Relaxed structures from a DFT study of the reaction Se (adatom) + Ge (top layer) → Se (top layer) + Ge (adatom) (incorporation of an adatom) on clean Ge(001)-2×1

They can include metastable forms and reference structures, such as a clean host or a free molecule. Learned potentials proposed many of the starting structures, and made any amorphous part.

A slab (Ge112H32Se), relaxed in r2SCAN+rVV10 with the first 64 atoms held:
145
Lattice="16.001 0 0 0 16.001 0 0 0 25" pbc="T T F"
H 2 0.829 6
H 6 0.829 6
H 10.001 0.829 6
H 14.001 0.829 6
H 2 3.171 6
H 6 3.171 6
H 10.001 3.171 6
H 14.001 3.171 6
H 2 4.829 6
H 6 4.829 6
H 10.001 4.829 6
H 14.001 4.829 6
H 2 7.171 6
H 6 7.171 6
H 10.001 7.171 6
H 14.001 7.171 6
H 2 8.83 6
H 6 8.83 6
H 10.001 8.83 6
H 14.001 8.83 6
H 2 11.172 6
H 6 11.172 6
H 10.001 11.172 6
H 14.001 11.172 6
H 2 12.83 6
H 6 12.83 6
H 10.001 12.83 6
H 14.001 12.83 6
H 2 15.172 6
H 6 15.172 6
H 10.001 15.172 6
H 14.001 15.172 6
Ge 2 2 7
Ge 6 2 7
Ge 10.001 2 7
Ge 14.001 2 7
Ge 2 6 7
Ge 6 6 7
Ge 10.001 6 7
Ge 14.001 6 7
Ge 2 10.001 7
Ge 6 10.001 7
Ge 10.001 10.001 7
Ge 14.001 10.001 7
Ge 2 14.001 7
Ge 6 14.001 7
Ge 10.001 14.001 7
Ge 14.001 14.001 7
Ge 0 2 8.414
Ge 4 2 8.414
Ge 8.001 2 8.414
Ge 12.001 2 8.414
Ge 0 6 8.414
Ge 4 6 8.414
Ge 8.001 6 8.414
Ge 12.001 6 8.414
Ge 0 10.001 8.414
Ge 4 10.001 8.414
Ge 8.001 10.001 8.414
Ge 12.001 10.001 8.414
Ge 0 14.001 8.414
Ge 4 14.001 8.414
Ge 8.001 14.001 8.414
Ge 12.001 14.001 8.414
Ge 4.062 -0.001 9.824
Ge 7.998 0.003 9.838
Ge 12.049 0.002 9.838
Ge 15.971 0.005 9.838
Ge 4.019 4.001 9.826
Ge 7.943 3.998 9.825
Ge 12.014 3.996 9.817
Ge 15.953 3.991 9.81
Ge 0.003 8.01 9.807
Ge 4.054 8.002 9.817
Ge 7.972 8.005 9.812
Ge 12.053 8.001 9.81
Ge 4.019 11.998 9.829
Ge 7.95 11.996 9.834
Ge 12.018 12.001 9.822
Ge 15.934 11.998 9.83
Ge 2.028 0.002 11.143
Ge 1.972 3.997 11.142
Ge 9.977 3.967 11.145
Ge 2.031 8 11.148
Ge 10.015 7.993 11.12
Ge 1.968 12.002 11.145
Ge 10.032 0.024 11.196
Ge 9.99 11.997 11.162
Ge 6.03 0 11.33
Ge 5.976 3.997 11.333
Ge 13.988 3.965 11.291
Ge 6.014 7.999 11.316
Ge 14.04 8.017 11.276
Ge 5.98 11.999 11.341
Ge 13.958 12.006 11.345
Ge 14.006 0.022 11.358
Ge 1.996 2.001 12.538
Ge 1.982 5.997 12.532
Ge 9.919 5.991 12.468
Ge 1.993 10.002 12.536
Ge 10.01 9.97 12.515
Ge 1.994 14.003 12.532
Ge 10.031 2.021 12.608
Ge 9.993 13.994 12.553
Ge 14.052 5.999 12.659
Ge 6.009 1.996 12.794
Ge 13.957 2.024 12.843
Ge 5.976 6.014 12.783
Ge 5.983 9.983 12.794
Ge 14.003 9.978 12.789
Ge 6 14.001 12.799
Ge 13.989 14.01 12.808
Ge 11.921 6.058 13.846
Ge 3.915 1.871 14.125
Ge 0.076 2.14 14.127
Ge 0.055 5.87 14.117
Ge 8.101 5.857 14.065
Ge 3.893 6.128 14.127
Ge 3.899 9.863 14.143
Ge 11.891 9.929 14.137
Ge 0.08 10.13 14.134
Ge 8.132 10.112 14.056
Ge 0.084 13.881 14.129
Ge 8.085 13.872 14.146
Ge 3.907 14.132 14.127
Ge 11.875 2.016 14.244
Ge 8.076 2.184 14.15
Ge 11.903 14.177 14.157
Ge 0.983 0.013 14.915
Ge 8.982 0.036 14.928
Ge 3.003 3.995 14.916
Ge 0.96 7.992 14.915
Ge 3.005 12.002 14.914
Ge 10.962 12.06 14.955
Ge 11.061 4.138 15.343
Se 8.584 7.987 15.341
Ge 11.186 7.893 15.458
Ge 3.373 0.003 15.74
Ge 0.602 4.008 15.74
Ge 0.613 12.007 15.744
Ge 8.579 11.955 15.746
Ge 11.353 0.05 15.757
Ge 8.549 4.078 15.788
Ge 3.352 7.988 15.751
Ge 12.472 5.902 16.37

A slab (Ge112H32Se), relaxed in r2SCAN+rVV10 with the first 64 atoms held:
145
Lattice="16.001 0 0 0 16.001 0 0 0 25" pbc="T T F"
H 2 0.829 6
H 6 0.829 6
H 10.001 0.829 6
H 14.001 0.829 6
H 2 3.171 6
H 6 3.171 6
H 10.001 3.171 6
H 14.001 3.171 6
H 2 4.829 6
H 6 4.829 6
H 10.001 4.829 6
H 14.001 4.829 6
H 2 7.171 6
H 6 7.171 6
H 10.001 7.171 6
H 14.001 7.171 6
H 2 8.83 6
H 6 8.83 6
H 10.001 8.83 6
H 14.001 8.83 6
H 2 11.172 6
H 6 11.172 6
H 10.001 11.172 6
H 14.001 11.172 6
H 2 12.83 6
H 6 12.83 6
H 10.001 12.83 6
H 14.001 12.83 6
H 2 15.172 6
H 6 15.172 6
H 10.001 15.172 6
H 14.001 15.172 6
Ge 2 2 7
Ge 6 2 7
Ge 10.001 2 7
Ge 14.001 2 7
Ge 2 6 7
Ge 6 6 7
Ge 10.001 6 7
Ge 14.001 6 7
Ge 2 10.001 7
Ge 6 10.001 7
Ge 10.001 10.001 7
Ge 14.001 10.001 7
Ge 2 14.001 7
Ge 6 14.001 7
Ge 10.001 14.001 7
Ge 14.001 14.001 7
Ge 0 2 8.414
Ge 4 2 8.414
Ge 8.001 2 8.414
Ge 12.001 2 8.414
Ge 0 6 8.414
Ge 4 6 8.414
Ge 8.001 6 8.414
Ge 12.001 6 8.414
Ge 0 10.001 8.414
Ge 4 10.001 8.414
Ge 8.001 10.001 8.414
Ge 12.001 10.001 8.414
Ge 0 14.001 8.414
Ge 4 14.001 8.414
Ge 8.001 14.001 8.414
Ge 12.001 14.001 8.414
Ge 4.068 -0.001 9.828
Ge 7.983 0.001 9.827
Ge 12.048 -0.001 9.827
Ge 4.018 4.003 9.824
Ge 7.955 3.999 9.833
Ge 12.017 3.999 9.819
Ge 15.948 4.005 9.816
Ge 4.049 8.003 9.816
Ge 7.98 8.001 9.822
Ge 12.057 8 9.819
Ge 15.978 8 9.828
Ge 4.02 12.001 9.833
Ge 7.945 11.999 9.826
Ge 12.019 12.001 9.813
Ge 15.94 12 9.824
Ge 15.99 15.999 9.823
Ge 2.034 0.002 11.146
Ge 1.972 4.003 11.145
Ge 2.024 8.001 11.145
Ge 10.026 7.996 11.138
Ge 1.968 12.001 11.146
Ge 9.987 12.005 11.137
Ge 10.019 0.007 11.161
Ge 9.993 3.989 11.164
Ge 6.032 0.004 11.345
Ge 14.024 -0.001 11.317
Ge 5.978 4.012 11.326
Ge 13.978 4.023 11.306
Ge 6.011 8.011 11.312
Ge 14.014 7.998 11.331
Ge 5.984 12.008 11.345
Ge 13.965 11.996 11.324
Ge 2.003 2.003 12.534
Ge 1.983 6.002 12.536
Ge 9.989 6.003 12.523
Ge 1.984 10.001 12.537
Ge 9.991 9.996 12.507
Ge 1.995 14.002 12.536
Ge 9.961 14.002 12.523
Ge 9.969 1.992 12.564
Ge 14.036 2.02 12.739
Ge 5.999 2.021 12.791
Ge 5.973 6.027 12.777
Ge 13.964 6.003 12.799
Ge 5.979 9.992 12.793
Ge 13.971 9.997 12.79
Ge 6.017 14.003 12.821
Ge 14.003 14.001 12.781
Ge 8.098 5.886 14.049
Ge 3.915 1.877 14.127
Ge 11.963 1.928 14.073
Ge 0.087 2.133 14.122
Ge 8.083 2.105 14.136
Ge 0.062 5.869 14.124
Ge 3.896 6.139 14.131
Ge 11.859 6.112 14.145
Ge 11.869 9.834 14.122
Ge 3.895 9.873 14.137
Ge 0.062 10.128 14.125
Ge 8.12 10.109 14.057
Ge 0.08 13.871 14.132
Ge 11.883 14.018 14.087
Ge 3.91 14.134 14.132
Ge 8.132 13.865 14.151
Ge 0.977 0.002 14.914
Ge 3.007 4.005 14.914
Ge 10.95 3.98 14.934
Ge 0.962 7.998 14.913
Ge 10.944 11.937 14.932
Ge 2.999 12.006 14.916
Se 8.55 7.997 15.339
Ge 8.515 15.989 15.388
Ge 11.492 15.997 15.504
Ge 3.37 0.007 15.742
Ge 0.611 4.003 15.74
Ge 8.554 4.041 15.741
Ge 3.351 8.003 15.748
Ge 11.168 7.985 15.74
Ge 0.605 11.996 15.742
Ge 8.574 11.942 15.756
Ge 9.912 1.161 16.932

A slab (Ge112H32Se), relaxed in r2SCAN+rVV10 with the first 64 atoms held:
145
Lattice="16.001 0 0 0 16.001 0 0 0 25" pbc="T T F"
H 2 0.829 6
H 6 0.829 6
H 10.001 0.829 6
H 14.001 0.829 6
H 2 3.171 6
H 6 3.171 6
H 10.001 3.171 6
H 14.001 3.171 6
H 2 4.829 6
H 6 4.829 6
H 10.001 4.829 6
H 14.001 4.829 6
H 2 7.171 6
H 6 7.171 6
H 10.001 7.171 6
H 14.001 7.171 6
H 2 8.83 6
H 6 8.83 6
H 10.001 8.83 6
H 14.001 8.83 6
H 2 11.172 6
H 6 11.172 6
H 10.001 11.172 6
H 14.001 11.172 6
H 2 12.83 6
H 6 12.83 6
H 10.001 12.83 6
H 14.001 12.83 6
H 2 15.172 6
H 6 15.172 6
H 10.001 15.172 6
H 14.001 15.172 6
Ge 2 2 7
Ge 6 2 7
Ge 10.001 2 7
Ge 14.001 2 7
Ge 2 6 7
Ge 6 6 7
Ge 10.001 6 7
Ge 14.001 6 7
Ge 2 10.001 7
Ge 6 10.001 7
Ge 10.001 10.001 7
Ge 14.001 10.001 7
Ge 2 14.001 7
Ge 6 14.001 7
Ge 10.001 14.001 7
Ge 14.001 14.001 7
Ge 0 2 8.414
Ge 4 2 8.414
Ge 8.001 2 8.414
Ge 12.001 2 8.414
Ge 0 6 8.414
Ge 4 6 8.414
Ge 8.001 6 8.414
Ge 12.001 6 8.414
Ge 0 10.001 8.414
Ge 4 10.001 8.414
Ge 8.001 10.001 8.414
Ge 12.001 10.001 8.414
Ge 0 14.001 8.414
Ge 4 14.001 8.414
Ge 8.001 14.001 8.414
Ge 12.001 14.001 8.414
Ge 4.066 0.002 9.829
Ge 12.058 -0.001 9.822
Ge 15.986 0 9.825
Ge 4.015 4 9.83
Ge 7.952 4 9.829
Ge 12.021 3.998 9.82
Ge 15.937 4 9.824
Ge 4.042 8.004 9.811
Ge 7.98 8.002 9.819
Ge 12.055 7.998 9.82
Ge 15.983 8.002 9.821
Ge 4.019 12 9.83
Ge 7.951 12.001 9.83
Ge 12.018 12.004 9.822
Ge 15.939 12 9.825
Ge 7.984 15.999 9.819
Ge 2.032 -0.001 11.145
Ge 10.021 0.007 11.136
Ge 1.966 3.998 11.147
Ge 2.023 8.003 11.146
Ge 10.021 7.988 11.139
Ge 1.969 12.001 11.146
Ge 9.987 3.999 11.152
Ge 9.985 11.996 11.155
Ge 6.039 0.009 11.339
Ge 5.984 4.003 11.333
Ge 13.969 4.002 11.333
Ge 6.006 8.021 11.296
Ge 14.022 8.005 11.318
Ge 5.983 12.009 11.338
Ge 13.969 11.996 11.331
Ge 14.026 15.997 11.328
Ge 1.999 1.997 12.537
Ge 10.039 1.997 12.528
Ge 1.983 6.002 12.534
Ge 10.026 5.994 12.519
Ge 1.992 10.001 12.537
Ge 10.018 9.984 12.521
Ge 1.998 14.001 12.536
Ge 10.01 14.01 12.53
Ge 6.015 2.013 12.812
Ge 13.994 1.993 12.79
Ge 5.947 6.036 12.754
Ge 13.982 6.016 12.779
Ge 5.985 9.995 12.788
Ge 13.977 9.994 12.791
Ge 6.006 14.01 12.804
Ge 13.997 13.996 12.789
Ge 8.085 5.983 13.99
Ge 8.132 10.122 14.043
Ge 11.892 1.843 14.122
Ge 3.913 1.875 14.135
Ge 0.078 2.125 14.126
Ge 8.143 2.098 14.129
Ge 0.062 5.873 14.122
Ge 3.891 6.142 14.134
Ge 11.873 6.074 14.106
Ge 3.904 9.874 14.134
Ge 0.069 10.13 14.124
Ge 0.082 13.869 14.127
Ge 8.103 13.864 14.131
Ge 3.91 14.138 14.132
Ge 11.914 14.117 14.135
Ge 11.889 9.838 14.154
Ge 0.975 -0.001 14.919
Ge 3.001 4.004 14.912
Ge 0.966 8.001 14.913
Ge 3.008 12.007 14.916
Ge 10.999 11.981 14.89
Ge 9.057 15.977 14.971
Ge 11.477 3.95 15.313
Se 8.553 8.016 15.349
Ge 8.52 4.117 15.583
Ge 3.368 0.004 15.747
Ge 0.607 4.003 15.736
Ge 11.166 7.924 15.747
Ge 0.615 11.998 15.74
Ge 8.622 11.952 15.725
Ge 3.357 8.008 15.75
Ge 11.449 15.987 15.766
Ge 10.281 5.217 16.919

A slab (Ge112H32Se), relaxed in r2SCAN+rVV10 with the first 64 atoms held:
145
Lattice="16.001 0 0 0 16.001 0 0 0 25" pbc="T T F"
H 2 0.829 6
H 6 0.829 6
H 10.001 0.829 6
H 14.001 0.829 6
H 2 3.171 6
H 6 3.171 6
H 10.001 3.171 6
H 14.001 3.171 6
H 2 4.829 6
H 6 4.829 6
H 10.001 4.829 6
H 14.001 4.829 6
H 2 7.171 6
H 6 7.171 6
H 10.001 7.171 6
H 14.001 7.171 6
H 2 8.83 6
H 6 8.83 6
H 10.001 8.83 6
H 14.001 8.83 6
H 2 11.172 6
H 6 11.172 6
H 10.001 11.172 6
H 14.001 11.172 6
H 2 12.83 6
H 6 12.83 6
H 10.001 12.83 6
H 14.001 12.83 6
H 2 15.172 6
H 6 15.172 6
H 10.001 15.172 6
H 14.001 15.172 6
Ge 2 2 7
Ge 6 2 7
Ge 10.001 2 7
Ge 14.001 2 7
Ge 2 6 7
Ge 6 6 7
Ge 10.001 6 7
Ge 14.001 6 7
Ge 2 10.001 7
Ge 6 10.001 7
Ge 10.001 10.001 7
Ge 14.001 10.001 7
Ge 2 14.001 7
Ge 6 14.001 7
Ge 10.001 14.001 7
Ge 14.001 14.001 7
Ge 0 2 8.414
Ge 4 2 8.414
Ge 8.001 2 8.414
Ge 12.001 2 8.414
Ge 0 6 8.414
Ge 4 6 8.414
Ge 8.001 6 8.414
Ge 12.001 6 8.414
Ge 0 10.001 8.414
Ge 4 10.001 8.414
Ge 8.001 10.001 8.414
Ge 12.001 10.001 8.414
Ge 0 14.001 8.414
Ge 4 14.001 8.414
Ge 8.001 14.001 8.414
Ge 12.001 14.001 8.414
Ge 12.05 0.002 9.831
Ge 15.983 -0.001 9.821
Ge 4.01 4.004 9.827
Ge 7.955 4.003 9.83
Ge 12.021 3.997 9.823
Ge 15.933 4.002 9.827
Ge 4.051 8 9.819
Ge 7.978 8.002 9.811
Ge 12.07 8.001 9.809
Ge 15.983 7.998 9.827
Ge 4.021 12 9.832
Ge 7.952 12.001 9.833
Ge 12.016 12.004 9.826
Ge 15.942 11.998 9.821
Ge 4.053 15.997 9.817
Ge 7.988 15.999 9.825
Ge 2.026 -0.001 11.142
Ge 1.964 4.001 11.148
Ge 2.027 8 11.148
Ge 10.03 7.997 11.101
Ge 1.97 11.999 11.146
Ge 10.018 0.014 11.168
Ge 9.988 3.996 11.158
Ge 9.982 12.008 11.168
Ge 5.979 4.004 11.324
Ge 13.966 3.995 11.342
Ge 6.02 8.006 11.313
Ge 14.022 7.989 11.332
Ge 5.987 12.001 11.343
Ge 13.975 11.99 11.323
Ge 6.021 15.98 11.309
Ge 14.027 15.991 11.322
Ge 1.989 1.997 12.533
Ge 1.992 6.001 12.54
Ge 10.066 6.017 12.49
Ge 1.995 9.999 12.538
Ge 10.018 9.973 12.501
Ge 2.003 14.001 12.532
Ge 10.025 2.012 12.563
Ge 10.013 14.016 12.563
Ge 5.958 1.982 12.745
Ge 13.994 1.98 12.786
Ge 5.975 6.017 12.785
Ge 13.967 6 12.811
Ge 5.99 9.986 12.796
Ge 13.983 9.99 12.784
Ge 6.01 14.002 12.808
Ge 14.005 13.987 12.777
Ge 8.164 6.003 13.986
Ge 8.145 10.117 14.041
Ge 3.901 1.866 14.122
Ge 11.908 1.91 14.133
Ge 0.075 2.122 14.125
Ge 8.03 2.09 14.073
Ge 0.07 5.867 14.131
Ge 3.901 6.135 14.146
Ge 11.85 6.147 14.146
Ge 3.906 9.868 14.138
Ge 11.887 9.851 14.119
Ge 0.072 10.124 14.124
Ge 0.086 13.867 14.12
Ge 3.913 14.133 14.128
Ge 11.945 14.138 14.146
Ge 8.101 13.883 14.16
Ge 3.007 3.997 14.914
Ge 0.969 7.996 14.919
Ge 3.01 12.003 14.914
Ge 11.018 12.003 14.87
Ge 0.981 15.996 14.913
Ge 9.025 0.026 14.982
Ge 11.451 4.024 15.341
Se 8.591 8.014 15.37
Ge 8.495 4.051 15.499
Ge 3.374 -0.001 15.744
Ge 0.614 3.992 15.74
Ge 0.618 11.997 15.735
Ge 8.648 11.95 15.717
Ge 11.431 0.024 15.764
Ge 3.361 8.005 15.757
Ge 11.228 8.013 15.76
Ge 10.085 2.855 16.913
